Relaxed point defects in TiTa2C2 (C2/c)

Each is one defect in a periodic cell, named by the atoms that it adds and removes. Nearby atoms may have rearranged, and its site needn't be the most stable one. Unless it was free, the lattice is the bulk crystal's, which may come from another functional.

One interstitial C atom (C29Ta28Ti14), relaxed in r2SCAN with the lattice free:
71
Lattice="-0.0038 -9.3349 -0.0013 8.958 0.0043 5.0231 -0.8943 -4.6664 10.1355" pbc="T T T"
C 0.443 -10.124 2.523
C 3.153 -8.574 2.486
C 3.125 -5.476 2.494
C 0.476 -3.922 2.509
Ta 1.363 -8.69 3.777
Ta 4.033 -7.041 3.759
Ti 1.367 -5.351 3.773
Ta 4.065 -3.992 3.793
Ta 1.331 -2.378 3.765
Ta 6.662 -2.368 3.805
Ti 4.064 -0.714 3.795
C 2.256 -10.129 5.036
C 4.922 -8.581 5.031
C -0.415 -5.458 5.046
C 4.955 -5.46 5.023
C 2.231 -3.923 5.048
C 7.621 -3.912 5.018
C 4.94 -2.353 5.028
C 7.65 -0.783 5.007
C -0.444 -8.586 5.058
Ta 0.456 -10.019 6.316
Ta 5.813 -10.049 6.261
Ti 3.133 -8.672 6.312
Ti 8.511 -8.69 6.281
Ta 0.462 -7 6.319
Ta 5.844 -7 6.295
Ta 3.137 -5.379 6.311
Ta 8.515 -5.352 6.277
Ti 0.462 -4.03 6.316
Ti 5.817 -3.993 6.261
Ta 3.219 -2.338 6.251
Ta 8.55 -2.329 6.291
C 4.021 -10.125 7.574
C 1.37 -8.587 7.571
C 6.752 -8.566 7.561
C 1.339 -5.461 7.585
C 6.724 -5.468 7.568
C 4.055 -3.919 7.563
Ta -0.437 -11.713 8.847
Ti 2.25 -10.018 8.842
Ti 7.616 -10.005 8.806
Ta 4.941 -8.69 8.816
Ta 2.255 -7.046 8.832
Ta 7.645 -7.038 8.826
Ti 4.945 -5.35 8.816
Ta 2.254 -4.026 8.84
Ta 7.619 -4.024 8.807
Ta 4.933 -11.71 8.863
Ta -0.431 -8.693 8.851
Ti -0.433 -5.347 8.852
C 0.44 -13.255 10.121
C 0.469 -10.126 10.109
C 5.85 -10.122 10.086
C 3.133 -8.586 10.103
C 3.163 -5.458 10.091
C 5.824 -3.915 10.1
Ti 6.733 -8.69 11.347
Ta 4.05 -6.998 11.327
Ta 1.338 -11.67 11.364
Ta 6.728 -11.662 11.358
Ta 4.042 -10.018 11.374
Ti 1.367 -8.703 11.384
Ta 1.368 -5.349 11.385
Ta 6.732 -5.347 11.351
Ti 4.042 -4.023 11.375
C 7.613 -10.121 12.619
C 4.962 -8.583 12.616
C 4.931 -5.454 12.628
C 7.647 -3.912 12.606
Ta 5.846 -13.328 13.879
Ti 5.85 -10.036 13.878
